Relaxed point defects in SrSiO3 (Pm-3m)

Each is one defect in a periodic cell, named by the atoms that it adds and removes. Nearby atoms may have rearranged, and its site needn't be the most stable one. Unless it was free, the lattice is the bulk crystal's, which may come from another functional.

O in place of one Sr atom (O49Si16Sr15, charge -1, atomic moments summing to 0.9 μB), loosely relaxed in r2SCAN:
80
Lattice="7.3156 7.3156 0 7.3156 0 -7.3156 0 7.3156 -7.3156" pbc="T T T"
Si 9.07 9.073 -12.859
O 9.139 7.301 -12.784
O 7.299 9.139 -12.786
O 7.308 5.441 -12.646
O 5.437 7.308 -12.648
Si 12.842 12.843 -12.63
Sr 7.325 7.329 -10.954
Sr 10.942 7.33 -11.002
O 9.127 9.13 -10.972
Sr 7.326 10.944 -11.003
Sr 10.948 10.95 -10.969
O 9.184 5.488 -10.93
O 12.761 12.763 -10.903
O 10.964 9.135 -9.153
O 9.134 10.968 -9.153
O 9.14 3.655 -9.132
O 3.634 5.48 -9.113
Si 5.464 5.467 -9.11
O 7.302 5.477 -9.137
Si 9.134 5.475 -9.136
O 11.035 5.49 -9.077
O 5.475 7.307 -9.137
O 9.144 7.308 -9.123
O 3.651 9.141 -9.132
Si 5.472 9.137 -9.136
O 7.305 9.149 -9.123
Si 9.144 9.147 -9.146
Si 12.84 9.085 -9.109
O 5.485 11.035 -9.077
O 12.792 10.95 -9.113
Si 9.083 12.842 -9.11
O 9.142 1.829 -7.316
Sr 7.3 3.609 -7.314
Sr 10.949 3.635 -7.315
O 5.48 5.483 -7.316
O 9.14 5.478 -7.315
O 14.104 6.791 -7.316
Sr 3.606 7.302 -7.315
Sr 7.307 7.311 -7.316
Sr 10.983 7.325 -7.314
O 5.475 9.142 -7.313
O 9.145 9.148 -7.316
O 12.775 9.085 -7.314
Sr 7.322 10.985 -7.315
Sr 10.956 10.96 -7.314
O 9.082 12.778 -7.315
O 11.035 5.488 -5.554
O 5.488 11.042 -5.554
Si 5.523 1.769 -5.52
O 5.478 3.638 -5.519
O 9.139 3.653 -5.499
Si 1.766 5.527 -5.521
O 3.634 5.479 -5.517
Si 5.464 5.467 -5.519
O 7.302 5.479 -5.494
Si 9.134 5.475 -5.495
O 5.474 7.303 -5.493
O 9.146 7.308 -5.507
O 3.651 9.143 -5.499
Si 5.472 9.135 -5.495
O 7.306 9.147 -5.507
Si 9.144 9.147 -5.484
O 10.964 9.137 -5.477
O 9.132 10.966 -5.477
Sr 3.633 3.636 -3.662
O 5.447 5.448 -3.722
O 9.184 5.488 -3.702
Sr 7.326 7.328 -3.679
O 9.127 9.13 -3.658
O 5.485 9.188 -3.705
Sr 3.627 0.013 -3.63
O 5.485 1.87 -3.617
Sr 0.012 3.63 -3.629
O 7.31 5.44 -1.985
Si 5.527 5.531 -1.995
O 5.439 7.315 -1.988
Si 1.754 1.757 -1.771
O 9.138 7.302 -1.847
O 7.299 9.142 -1.847
O 5.802 5.805 -0.011

O in place of one Si atom (O49Si15Sr16, charge +2), loosely relaxed in r2SCAN:
80
Lattice="7.3156 7.3156 0 7.3156 0 -7.3156 0 7.3156 -7.3156" pbc="T T T"
Sr 7.383 7.356 -14.6
Si 12.802 12.808 -12.812
O 9.188 10.711 -12.71
O 9.003 9.419 -12.446
O 9.216 9.162 -11.129
O 5.49 5.493 -10.969
Sr 7.346 7.333 -11.045
Sr 11.031 10.983 -10.961
Sr 7.295 3.688 -10.939
O 9.146 5.461 -10.943
Sr 3.68 7.283 -10.929
O 5.474 9.144 -10.95
O 9.144 3.699 -9.169
Si 9.146 5.459 -9.19
O 5.505 7.314 -9.154
O 3.684 9.134 -9.176
O 7.397 9.147 -9.193
O 10.906 9.147 -9.179
O 9.147 10.93 -9.182
O 5.492 3.663 -9.136
O 3.665 5.484 -9.149
Si 5.498 5.498 -9.137
O 7.335 5.505 -9.136
O 10.955 5.496 -9.133
O 12.784 7.303 -9.146
O 9.15 7.374 -9.148
Si 5.473 9.13 -9.147
Si 12.815 9.135 -9.148
O 5.488 10.968 -9.148
Si 9.146 12.805 -9.136
Si 9.14 9.164 -8.91
Sr 7.297 7.286 -7.351
O 5.575 9.132 -7.374
O 12.695 9.135 -7.369
O 9.145 12.724 -7.372
Sr 7.349 3.6 -7.305
Sr 3.689 3.7 -7.345
O 5.505 5.493 -7.324
O 12.78 5.483 -7.326
Sr 10.994 7.283 -7.344
Sr 3.569 7.383 -7.257
Sr 3.63 10.902 -7.29
Sr 7.285 11.01 -7.347
O 9.146 5.467 -7.231
O 9.147 9.172 -7.234
O 7.009 1.8 -5.614
Si 5.361 1.834 -5.457
O 3.639 1.855 -5.456
O 1.826 3.661 -5.466
O 5.446 3.704 -5.486
Si 1.84 5.411 -5.49
O 7.392 5.44 -5.482
O 10.896 5.434 -5.479
O 3.681 5.467 -5.5
Si 5.475 5.484 -5.503
Si 9.143 5.736 -5.47
O 1.81 7.056 -5.5
O 5.567 7.264 -5.495
O 12.703 7.256 -5.488
O 9.145 7.407 -5.464
Si 5.602 9.12 -5.51
O 3.963 9.173 -5.478
O 7.326 9.164 -5.469
O 5.535 11.022 -5.49
O 7.282 12.771 -5.5
Si 9.141 9.192 -5.441
O 1.822 1.849 -3.65
Sr 7.279 3.665 -3.657
O 5.489 5.488 -3.658
O 9.143 5.451 -3.712
Sr 3.647 7.335 -3.722
Sr 3.673 3.695 -3.619
Sr 7.29 7.286 -3.615
O 5.536 9.139 -3.605
Si 1.84 1.829 -1.9
O 9.144 7.255 -1.901
O 7.284 9.133 -1.851
Si 5.47 5.489 -1.824
O 7.307 5.469 -1.843
O 1.815 1.822 -0.254

O in place of one Si atom (O49Si15Sr16, charge -2), loosely relaxed in r2SCAN:
80
Lattice="7.3156 7.3156 0 7.3156 0 -7.3156 0 7.3156 -7.3156" pbc="T T T"
Sr 10.88 10.87 -14.53
O 5.552 7.351 -12.8
Si 12.814 12.791 -12.824
O 8.234 8.728 -12.382
Sr 10.911 7.407 -11.073
Sr 10.924 10.921 -11.085
Sr 7.292 3.669 -10.951
O 5.492 5.483 -10.965
O 5.549 9.14 -11.008
Sr 7.406 10.985 -11.007
Sr 7.305 7.213 -10.875
Sr 3.685 7.282 -10.943
O 9.16 12.84 -10.936
O 9.235 9.228 -10.746
Si 12.817 9.148 -9.164
O 9.161 14.592 -9.184
O 5.484 3.659 -9.138
O 3.681 5.479 -9.141
Si 5.465 5.462 -9.123
O 7.304 5.47 -9.131
Si 9.195 5.485 -9.145
O 5.49 7.304 -9.142
O 9.151 7.299 -9.13
O 7.309 9.14 -9.138
Si 9.125 9.141 -9.071
O 11 9.143 -9.092
Si 5.497 9.164 -9.136
O 9.15 11 -9.092
Si 9.172 12.803 -9.148
O 9.169 5.545 -7.363
O 5.547 9.152 -7.363
O 5.482 1.825 -7.301
Sr 3.68 3.675 -7.338
Sr 7.434 3.677 -7.338
O 5.483 5.477 -7.321
Sr 0.094 7.346 -7.326
Sr 7.294 7.29 -7.33
Sr 11.004 7.29 -7.345
Sr 3.603 7.421 -7.263
O 9.136 9.135 -7.294
Sr 7.293 10.994 -7.339
O 9.151 12.743 -7.347
O 7.181 2.022 -5.673
O 1.917 7.083 -5.573
Si 5.367 1.814 -5.471
O 5.479 3.639 -5.488
O 9.151 3.896 -5.495
Si 1.813 5.412 -5.487
O 3.687 5.429 -5.49
Si 5.5 5.502 -5.493
O 7.279 5.523 -5.494
Si 9.151 5.527 -5.49
O 11.045 5.568 -5.498
O 5.522 7.282 -5.496
O 9.139 7.316 -5.481
Si 5.515 9.144 -5.489
O 7.319 9.137 -5.481
Si 9.118 9.13 -5.474
O 10.941 9.126 -5.473
O 3.882 9.151 -5.498
O 5.546 11.018 -5.499
O 9.137 10.95 -5.48
O 7.308 12.791 -5.486
O 5.492 5.486 -3.659
O 9.14 9.137 -3.66
Sr 3.69 3.683 -3.635
O 1.836 5.465 -3.643
Sr 7.294 7.296 -3.641
O 5.521 9.149 -3.627
Si 1.835 1.828 -1.869
O 3.727 1.836 -1.91
O 1.853 3.703 -1.889
O 7.28 9.148 -1.869
O 5.508 3.668 -1.845
O 3.686 5.494 -1.84
Si 5.488 5.49 -1.835
O 7.308 5.494 -1.837
O 5.492 7.314 -1.832
O 1.834 1.834 -0.239
O 5.508 5.501 -0.013

O in place of one Si atom (O49Si15Sr16, charge -4), loosely relaxed in r2SCAN:
80
Lattice="7.3156 7.3156 0 7.3156 0 -7.3156 0 7.3156 -7.3156" pbc="T T T"
Sr 10.886 10.867 -14.529
O 7.966 8.569 -12.822
Si 12.835 12.813 -12.804
Sr 10.88 7.417 -11.073
Sr 10.883 10.867 -11.076
O 5.511 5.501 -10.976
Sr 7.436 7.35 -10.993
Sr 7.428 10.949 -10.977
Sr 7.298 3.688 -10.95
Sr 3.706 7.283 -10.944
O 9.165 12.841 -10.948
O 9.168 9.154 -10.709
O 5.499 3.671 -9.164
O 3.69 5.479 -9.165
O 9.168 14.584 -9.211
Si 5.497 5.487 -9.145
O 7.318 5.476 -9.134
Si 9.173 5.481 -9.144
O 5.497 7.299 -9.145
O 9.163 7.272 -9.083
Si 5.493 9.141 -9.147
O 7.285 9.144 -9.09
Si 9.163 9.142 -9.098
O 11.029 9.142 -9.086
Si 12.812 9.141 -9.144
O 5.493 10.99 -9.131
O 9.165 11.007 -9.099
Si 9.178 12.795 -9.148
Sr 3.697 3.688 -7.362
O 9.166 12.741 -7.37
Sr 7.441 3.608 -7.299
O 5.49 5.479 -7.339
O 9.163 5.526 -7.342
Sr 0.116 7.332 -7.313
Sr 7.283 7.278 -7.34
Sr 11.023 7.287 -7.35
O 5.531 9.142 -7.345
O 9.147 9.14 -7.306
O 12.79 9.145 -7.344
Sr 7.293 11.002 -7.345
O 5.509 12.818 -7.319
Sr 3.573 7.408 -7.225
O 5.509 0.059 -5.487
Si 5.359 1.857 -5.486
O 6.96 2.279 -5.466
O 5.33 3.699 -5.484
O 9.175 3.887 -5.488
Si 1.868 5.419 -5.488
O 3.712 5.419 -5.486
Si 5.474 5.467 -5.49
O 7.271 5.498 -5.489
Si 9.148 5.509 -5.488
O 11.049 5.564 -5.489
O 1.967 7.009 -5.495
O 5.532 7.274 -5.488
O 9.137 7.313 -5.489
O 3.884 9.148 -5.489
Si 5.512 9.137 -5.489
O 7.329 9.141 -5.489
Si 9.13 9.135 -5.492
O 10.929 9.122 -5.492
O 5.543 11.007 -5.488
O 9.149 10.955 -5.49
O 7.305 12.769 -5.49
O 9.152 9.14 -3.678
O 5.453 1.829 -3.625
Sr 3.691 3.692 -3.615
O 1.847 5.429 -3.61
O 5.491 5.485 -3.637
Sr 7.287 7.278 -3.642
O 5.533 9.142 -3.632
Si 1.852 1.823 -1.888
O 3.712 1.828 -1.889
O 1.847 3.693 -1.878
O 7.289 9.141 -1.894
O 3.684 5.484 -1.815
Si 5.488 5.489 -1.832
O 7.316 5.479 -1.843
O 5.498 7.301 -1.834
O 1.861 1.832 -0.279

O in place of one Si atom (O49Si15Sr16, charge -6), loosely relaxed in r2SCAN:
80
Lattice="7.3156 7.3156 0 7.3156 0 -7.3156 0 7.3156 -7.3156" pbc="T T T"
Sr 7.418 7.41 -14.534
Sr 10.823 10.818 -14.481
Si 12.784 12.797 -12.783
O 9.144 9.416 -12.519
Sr 7.594 10.692 -11.252
Sr 10.694 10.691 -11.252
Sr 7.471 7.467 -11.13
Sr 10.817 7.468 -11.131
O 5.495 5.49 -10.96
Sr 7.262 3.703 -10.926
Sr 3.712 7.266 -10.916
O 9.143 9.024 -10.5
Si 5.484 5.467 -9.164
O 7.287 5.474 -9.155
Si 9.144 12.781 -9.164
O 5.496 3.67 -9.14
O 3.67 5.488 -9.142
Si 9.144 5.497 -9.132
O 9.144 7.237 -9.051
O 5.48 7.295 -9.149
O 7.257 9.143 -9.064
O 11.03 9.144 -9.065
Si 5.504 9.163 -9.147
Si 12.784 9.163 -9.147
O 9.144 11.009 -9.087
Si 9.144 9.141 -8.949
Sr 3.716 3.714 -7.365
O 9.144 5.58 -7.389
Sr 7.254 7.251 -7.378
Sr 11.034 7.251 -7.379
O 5.567 9.143 -7.367
O 12.721 9.142 -7.366
Sr 7.256 11.03 -7.365
O 9.143 12.736 -7.363
O 5.48 5.482 -7.335
O 9.144 9.153 -7.251
Sr 7.465 3.503 -7.165
Sr 3.554 7.41 -7.218
O 6.95 1.755 -5.561
O 9.144 4.125 -5.608
O 4.022 9.071 -5.562
Si 5.365 1.81 -5.503
O 5.442 3.692 -5.486
Si 1.828 5.414 -5.489
O 3.702 5.433 -5.483
Si 5.504 5.482 -5.467
O 7.259 5.563 -5.486
O 11.029 5.564 -5.486
Si 9.145 5.678 -5.493
O 1.829 7.024 -5.526
O 5.566 7.262 -5.486
O 12.722 7.262 -5.485
O 9.144 7.378 -5.476
Si 5.607 9.127 -5.503
O 7.346 9.152 -5.478
Si 9.144 9.17 -5.459
O 10.941 9.152 -5.478
O 5.53 11.008 -5.487
O 9.144 10.958 -5.478
O 7.27 12.749 -5.483
O 9.144 9.153 -3.672
O 5.442 1.825 -3.622
Sr 3.71 3.703 -3.61
O 1.828 5.44 -3.625
O 5.476 5.49 -3.645
O 9.145 5.54 -3.62
Sr 7.259 7.266 -3.602
O 5.531 9.142 -3.622
Si 1.829 1.825 -1.9
O 3.702 1.83 -1.88
O 1.828 3.69 -1.873
O 9.144 7.266 -1.891
O 7.27 9.146 -1.88
O 5.477 3.671 -1.826
O 3.684 5.474 -1.84
Si 5.488 5.467 -1.849
O 7.301 5.488 -1.827
O 5.492 7.295 -1.834
O 1.828 1.791 -0.289
O 5.492 5.482 -0.02

O in place of one Si atom (O49Si15Sr16, charge +1, atomic moments summing to 0.9 μB), loosely relaxed in r2SCAN:
80
Lattice="7.3156 7.3156 0 7.3156 0 -7.3156 0 7.3156 -7.3156" pbc="T T T"
Sr 7.363 7.37 -14.582
O 9.161 10.748 -12.761
Si 12.797 12.81 -12.811
O 9.129 9.423 -12.516
O 9.166 9.174 -11.178
O 5.488 5.492 -10.966
Sr 7.335 7.346 -11.034
Sr 11.02 10.96 -10.985
Sr 7.293 3.691 -10.936
O 9.144 5.462 -10.947
Sr 3.685 7.28 -10.929
O 9.145 3.688 -9.17
Si 9.143 5.447 -9.188
O 7.401 9.147 -9.185
O 10.892 9.147 -9.182
O 9.145 10.926 -9.177
O 10.978 12.793 -9.154
O 5.489 3.666 -9.135
Si 5.488 5.495 -9.137
O 7.331 5.5 -9.131
O 10.955 5.496 -9.134
O 5.499 7.316 -9.141
O 12.783 7.306 -9.143
O 9.146 7.372 -9.147
O 3.661 9.134 -9.146
Si 5.479 9.134 -9.144
Si 12.798 9.134 -9.134
O 5.483 10.97 -9.14
Si 9.143 12.801 -9.142
Si 9.145 9.161 -8.906
Sr 7.295 7.275 -7.355
O 5.586 9.136 -7.373
O 12.701 9.139 -7.383
O 9.143 12.726 -7.37
Sr 7.334 3.596 -7.286
Sr 3.687 3.702 -7.346
O 5.499 5.493 -7.317
O 12.782 5.486 -7.323
Sr 10.997 7.28 -7.347
Sr 3.586 7.364 -7.272
Sr 3.635 10.918 -7.286
Sr 7.287 11.021 -7.347
O 9.144 5.48 -7.244
O 9.143 9.166 -7.227
O 3.648 1.845 -5.47
Si 5.373 1.827 -5.482
O 7 1.819 -5.499
O 1.83 3.656 -5.469
O 5.425 3.712 -5.489
Si 1.837 5.403 -5.486
O 7.397 5.444 -5.482
O 10.892 5.444 -5.48
O 3.666 5.483 -5.495
Si 5.48 5.487 -5.496
Si 9.142 5.725 -5.469
O 1.812 7.055 -5.508
O 5.58 7.261 -5.495
O 12.706 7.252 -5.49
O 9.143 7.402 -5.463
O 3.985 9.142 -5.489
Si 5.614 9.114 -5.521
O 7.334 9.162 -5.469
O 5.549 11.034 -5.493
O 7.298 12.787 -5.496
Si 9.151 9.184 -5.443
O 1.833 1.846 -3.656
Sr 7.281 3.644 -3.672
O 5.483 5.491 -3.659
O 9.144 5.453 -3.708
Sr 3.639 7.345 -3.712
O 5.424 1.823 -3.604
Sr 3.675 3.696 -3.619
Sr 7.287 7.283 -3.608
O 5.553 9.136 -3.589
Si 1.841 1.83 -1.914
O 9.144 7.256 -1.905
Si 5.479 5.495 -1.821
O 7.306 5.473 -1.841
O 7.308 9.135 -1.841
O 1.803 1.807 -0.262

O in place of one Si atom (O49Si15Sr16, charge -1, atomic moments summing to 0.9 μB), loosely relaxed in r2SCAN:
80
Lattice="7.3156 7.3156 0 7.3156 0 -7.3156 0 7.3156 -7.3156" pbc="T T T"
Sr 10.93 10.882 -14.549
O 5.549 7.348 -12.8
Si 12.814 12.799 -12.82
O 8.243 8.726 -12.377
Sr 10.912 7.407 -11.067
Sr 10.932 10.918 -11.067
Sr 7.286 3.671 -10.957
O 5.487 5.481 -10.965
O 5.549 9.14 -11.009
Sr 7.384 10.982 -10.992
Sr 7.305 7.212 -10.877
Sr 3.696 7.288 -10.944
O 9.238 9.226 -10.745
Si 12.817 9.146 -9.166
O 9.16 14.599 -9.19
O 5.483 3.661 -9.137
O 3.672 5.478 -9.139
Si 5.461 5.464 -9.124
O 7.313 5.465 -9.127
Si 9.192 5.489 -9.149
O 5.489 7.301 -9.144
O 9.15 7.291 -9.115
O 7.308 9.138 -9.137
Si 9.124 9.138 -9.071
O 11.002 9.144 -9.091
Si 5.499 9.158 -9.142
O 9.147 11 -9.094
Si 9.168 12.775 -9.119
Sr 11.014 7.298 -7.351
O 5.543 9.151 -7.366
O 5.486 1.825 -7.301
Sr 3.679 3.673 -7.335
Sr 7.39 3.682 -7.339
O 5.482 5.476 -7.321
O 9.171 5.518 -7.347
Sr 0.07 7.332 -7.323
Sr 7.282 7.294 -7.332
Sr 3.618 7.408 -7.264
O 9.135 9.136 -7.298
Sr 7.289 10.991 -7.335
O 9.149 12.747 -7.346
O 7.189 2.017 -5.668
O 1.916 7.079 -5.572
Si 5.367 1.814 -5.472
O 5.484 3.641 -5.486
O 9.153 3.909 -5.455
Si 1.813 5.409 -5.484
O 3.689 5.43 -5.488
Si 5.497 5.499 -5.492
O 7.285 5.528 -5.498
Si 9.161 5.558 -5.524
O 11.036 5.569 -5.501
O 5.518 7.289 -5.496
O 9.143 7.322 -5.489
Si 5.528 9.145 -5.488
O 7.32 9.139 -5.484
Si 9.122 9.139 -5.484
O 10.942 9.13 -5.476
O 3.886 9.159 -5.505
O 5.538 11.015 -5.496
O 9.137 10.952 -5.483
O 7.305 12.785 -5.484
O 5.493 5.488 -3.658
O 9.142 9.143 -3.667
Sr 3.695 3.686 -3.641
O 1.835 5.452 -3.635
O 9.16 5.533 -3.625
Sr 7.288 7.3 -3.646
O 5.52 9.151 -3.632
O 3.723 1.841 -1.914
Si 1.838 1.861 -1.904
O 1.853 3.686 -1.862
O 7.287 9.154 -1.872
O 5.506 3.669 -1.845
O 3.679 5.489 -1.835
Si 5.487 5.494 -1.838
O 7.314 5.492 -1.836
O 5.494 7.313 -1.833
O 1.839 1.798 -0.254
O 5.504 5.499 -0.012

O in place of one Si atom (O49Si15Sr16, charge -3, atomic moments summing to 0.9 μB), loosely relaxed in r2SCAN:
80
Lattice="7.3156 7.3156 0 7.3156 0 -7.3156 0 7.3156 -7.3156" pbc="T T T"
Sr 10.887 10.879 -14.531
O 8.088 8.774 -13.072
O 5.561 7.373 -12.804
Si 12.824 12.786 -12.796
Sr 10.891 7.412 -11.066
Sr 10.879 10.868 -11.076
Sr 7.296 3.674 -10.951
O 5.516 5.498 -10.974
Sr 3.697 7.28 -10.951
Sr 7.433 7.368 -11.023
Sr 7.418 11.02 -10.917
O 9.167 12.845 -10.941
O 9.149 9.148 -10.739
O 3.694 5.477 -9.158
O 5.498 7.299 -9.154
Si 12.819 9.148 -9.155
O 9.169 14.585 -9.197
O 5.509 3.662 -9.144
Si 5.497 5.486 -9.146
O 7.314 5.489 -9.145
Si 9.165 5.482 -9.147
O 9.157 7.279 -9.103
Si 5.487 9.14 -9.144
O 7.274 9.145 -9.11
Si 9.147 9.136 -9.109
O 11.04 9.142 -9.071
O 9.168 11.005 -9.103
Si 9.199 12.797 -9.147
Sr 3.689 3.681 -7.356
O 9.169 12.747 -7.363
Sr 7.393 14.574 -7.368
O 5.542 1.835 -7.289
Sr 7.431 3.618 -7.276
O 5.496 5.472 -7.331
O 9.155 5.526 -7.347
Sr 7.288 7.289 -7.339
Sr 11.008 7.284 -7.344
O 5.522 9.141 -7.349
O 9.139 9.137 -7.313
Sr 7.294 10.987 -7.343
Sr 3.579 7.4 -7.225
Si 5.347 1.834 -5.49
O 5.402 3.667 -5.482
O 9.158 3.888 -5.483
Si 1.849 5.411 -5.486
O 3.706 5.415 -5.487
Si 5.48 5.479 -5.487
O 7.269 5.506 -5.482
Si 9.144 5.518 -5.491
O 11.051 5.569 -5.487
O 1.918 7.031 -5.479
O 5.524 7.275 -5.488
O 9.133 7.311 -5.489
O 3.872 9.144 -5.488
Si 5.508 9.134 -5.492
O 7.324 9.138 -5.49
Si 9.12 9.129 -5.496
O 10.929 9.118 -5.506
O 9.146 10.948 -5.491
O 5.532 11.001 -5.488
O 7.298 12.761 -5.493
O 7.05 2.166 -5.272
O 9.148 9.136 -3.677
O 5.434 1.831 -3.643
Sr 3.677 3.685 -3.622
O 1.834 5.435 -3.618
O 5.481 5.486 -3.638
Sr 7.287 7.287 -3.639
O 5.53 9.141 -3.627
Si 1.838 1.823 -1.891
O 3.702 1.826 -1.889
O 1.835 3.689 -1.871
O 7.296 9.134 -1.872
O 5.483 3.674 -1.82
O 3.677 5.487 -1.821
Si 5.468 5.481 -1.832
O 7.309 5.481 -1.832
O 5.492 7.306 -1.819
O 1.888 1.83 -0.262
O 5.498 5.494 -0.002

Sr in place of one O atom (O47Si16Sr17, charge +2), loosely relaxed in r2SCAN:
80
Lattice="7.3156 7.3156 0 7.3156 0 -7.3156 0 7.3156 -7.3156" pbc="T T T"
O 7.314 5.519 -12.803
Sr 7.306 9.121 -12.809
Si 9.56 9.141 -12.804
O 9.149 10.955 -12.8
O 10.968 12.791 -12.803
Si 12.795 12.784 -12.803
O 12.792 14.616 -12.803
Sr 7.312 3.658 -10.965
O 9.148 9.138 -10.976
O 9.15 12.795 -10.964
O 12.79 12.788 -10.96
Sr 10.997 10.992 -10.946
Sr 10.945 14.594 -10.947
Sr 7.311 7.154 -10.821
Sr 7.311 11.117 -10.82
O 7.311 9.135 -9.188
Si 12.794 9.135 -9.157
O 9.151 14.61 -9.15
O 7.312 1.819 -9.103
Si 5.449 5.477 -9.145
O 7.312 5.478 -9.143
Si 9.175 5.478 -9.144
O 5.475 7.294 -9.14
O 9.149 7.295 -9.141
O 3.653 9.136 -9.145
Si 5.478 9.135 -9.133
Si 9.145 9.135 -9.134
O 10.969 9.136 -9.145
O 9.151 10.975 -9.143
O 12.789 10.975 -9.147
O 7.312 12.795 -9.145
Si 9.172 12.793 -9.146
O 10.971 12.792 -9.146
Sr 7.312 3.796 -7.467
Sr 7.311 14.475 -7.465
O 5.474 5.478 -7.326
O 9.149 5.478 -7.326
Sr 3.68 7.279 -7.345
Sr 7.313 7.298 -7.324
Sr 10.946 7.279 -7.342
O 1.834 9.134 -7.314
O 5.514 9.135 -7.325
O 9.111 9.135 -7.326
O 12.787 9.134 -7.315
Sr 7.312 10.974 -7.325
Sr 10.939 10.995 -7.347
O 9.151 12.79 -7.329
Si 5.068 1.836 -5.487
O 5.468 3.638 -5.484
O 7.31 5.43 -5.487
Si 1.828 5.467 -5.488
O 3.655 5.477 -5.487
Si 5.477 5.492 -5.487
Si 9.146 5.49 -5.487
O 1.836 7.307 -5.489
O 5.515 7.297 -5.488
O 9.109 7.296 -5.487
O 3.832 9.134 -5.487
Si 5.576 9.137 -5.488
O 7.313 9.135 -5.488
Si 9.051 9.136 -5.488
O 10.795 9.133 -5.487
O 5.512 10.973 -5.488
O 9.113 10.973 -5.487
O 5.475 1.823 -3.66
Sr 3.625 3.679 -3.628
O 1.834 5.475 -3.645
O 5.473 5.48 -3.649
Sr 3.681 7.279 -3.629
Sr 7.313 7.297 -3.649
O 5.514 9.135 -3.65
O 9.112 9.135 -3.65
Si 1.829 1.818 -1.841
O 1.835 3.66 -1.831
O 5.472 3.659 -1.826
O 3.652 5.477 -1.829
Si 5.452 5.477 -1.83
O 5.474 7.295 -1.835
Sr 3.683 3.678 -0.029
O 5.473 5.472 -0.014

Sr in place of one O atom (O47Si16Sr17, charge +4), loosely relaxed in r2SCAN:
80
Lattice="7.3156 7.3156 0 7.3156 0 -7.3156 0 7.3156 -7.3156" pbc="T T T"
O 9.032 9.13 -14.282
Sr 7.311 8.395 -12.79
Si 9.603 9.546 -12.806
O 10.973 12.736 -12.802
Si 12.826 12.731 -12.808
O 12.772 14.374 -12.785
O 9.036 9.157 -11.319
Sr 3.74 7.301 -10.992
Sr 10.886 7.3 -10.992
O 9.185 12.823 -10.958
Sr 7.312 3.676 -10.944
Sr 11.033 11.037 -10.906
O 5.509 5.407 -10.82
O 9.115 5.409 -10.821
Sr 7.31 7.054 -10.611
Si 12.801 9.133 -9.324
O 12.779 7.391 -9.177
O 7.314 9.128 -9.182
O 5.473 10.879 -9.221
O 9.15 10.882 -9.22
Si 9.183 12.759 -9.212
O 7.314 1.812 -9.118
Si 5.441 5.431 -9.075
Si 9.186 5.438 -9.076
O 5.462 7.394 -9.124
O 9.161 7.387 -9.124
O 10.968 9.144 -9.145
O 12.786 10.874 -9.054
O 10.969 12.796 -9.145
O 7.31 5.422 -9.01
Si 5.489 9.13 -8.967
Si 9.136 9.13 -8.97
O 9.114 12.742 -7.46
Sr 10.899 11.039 -7.386
Sr 7.313 3.707 -7.343
O 5.434 5.518 -7.334
O 9.189 5.518 -7.334
Sr 3.568 7.301 -7.296
Sr 7.312 7.28 -7.276
Sr 11.055 7.303 -7.295
O 5.516 9.166 -7.272
O 9.108 9.165 -7.273
Sr 7.312 10.993 -7.348
O 5.592 1.816 -6.968
Si 5.021 2.232 -5.492
O 5.478 3.8 -5.503
O 9.146 3.798 -5.5
Si 1.799 5.418 -5.49
O 3.649 5.421 -5.486
O 7.312 5.506 -5.49
Si 5.434 5.566 -5.489
Si 9.189 5.567 -5.489
O 1.853 7.061 -5.47
O 5.455 7.329 -5.485
O 9.168 7.33 -5.485
O 7.312 9.136 -5.487
O 3.838 9.233 -5.49
Si 5.577 9.169 -5.488
Si 9.048 9.168 -5.489
O 10.786 9.234 -5.491
O 5.538 11.002 -5.492
O 9.085 11.002 -5.492
O 7.312 12.796 -5.488
O 5.589 1.844 -4.007
Sr 7.312 7.282 -3.703
O 5.513 9.176 -3.704
O 9.112 9.175 -3.704
Sr 3.59 3.721 -3.59
Sr 7.313 3.716 -3.632
O 5.438 5.506 -3.642
Si 1.824 1.817 -2.009
O 7.31 5.43 -1.957
O 1.844 0.071 -1.863
Si 5.444 5.439 -1.896
O 3.651 1.829 -1.827
O 3.657 5.481 -1.829
O 1.837 3.562 -1.741
Sr 7.312 7.079 -0.36
Sr 3.722 3.723 -0.07
O 5.509 5.426 -0.144
